Relaxed point defects in ZnSnAs2 (I-42d)

Each is one defect in a periodic cell, named by the atoms that it adds and removes. Nearby atoms may have rearranged, and its site needn't be the most stable one. Unless it was free, the lattice is the bulk crystal's, which may come from another functional.

One Zn vacancy (As32Sn16Zn15), relaxed in r2SCAN:
63
Lattice="-11.7293 0 0 0 -11.7293 0 17.5939 17.5939 11.7625" pbc="T T T"
Sn -8.848 -8.835 0.036
Sn -2.881 -2.894 0.036
Zn -5.865 0 0.005
As -1.222 -1.321 1.323
As 1.222 1.321 1.323
As -1.323 -7.35 1.458
As -7.2 -7.337 1.464
As -4.529 -4.393 1.464
As 1.323 -4.379 1.458
As -7.212 -1.461 1.472
As -4.518 1.461 1.472
Sn -2.922 -5.871 2.928
Sn 2.922 -5.859 2.928
Zn -5.873 -2.93 2.933
Zn -0.056 -2.86 2.866
Sn -2.89 -0.054 2.898
Sn 2.89 0.054 2.898
Zn -5.856 2.93 2.933
Zn 0.056 2.86 2.866
As 4.393 -4.262 4.411
As -1.458 -4.243 4.39
As -4.398 -1.61 4.407
As 1.463 -1.601 4.382
As -1.463 1.601 4.382
As 4.398 1.61 4.407
As 1.458 4.243 4.39
As -4.393 4.262 4.411
Zn 2.917 -2.923 5.875
Sn 0 0 5.864
Sn 5.865 0 5.879
Zn -2.917 2.923 5.875
Zn 2.941 2.947 5.881
Sn 0 5.865 5.88
Sn 5.865 5.865 5.891
Zn 8.788 8.783 5.881
As 1.603 1.471 7.346
As 10.126 10.258 7.346
As 7.474 1.468 7.35
As 4.263 4.403 7.373
As 10.108 4.406 7.367
As 1.621 7.323 7.367
As 7.466 7.327 7.373
As 4.255 10.262 7.35
Sn 11.736 2.943 8.829
Sn 11.722 8.787 8.829
Zn 2.935 11.736 8.824
Zn 8.795 11.722 8.824
Sn 5.917 2.976 8.858
Zn 8.723 5.808 8.89
Zn 3.006 5.922 8.89
Sn 5.813 8.754 8.858
As 13.216 4.542 10.298
As 10.243 7.188 10.298
As 7.326 10.383 10.284
As 13.2 10.394 10.293
As 4.403 13.076 10.284
As 10.258 13.065 10.293
As 7.184 4.642 10.435
As 4.545 7.087 10.435
Sn 14.699 8.746 11.72
Sn 8.759 14.712 11.72
Zn 5.865 11.729 11.752
Zn 11.729 11.729 11.761
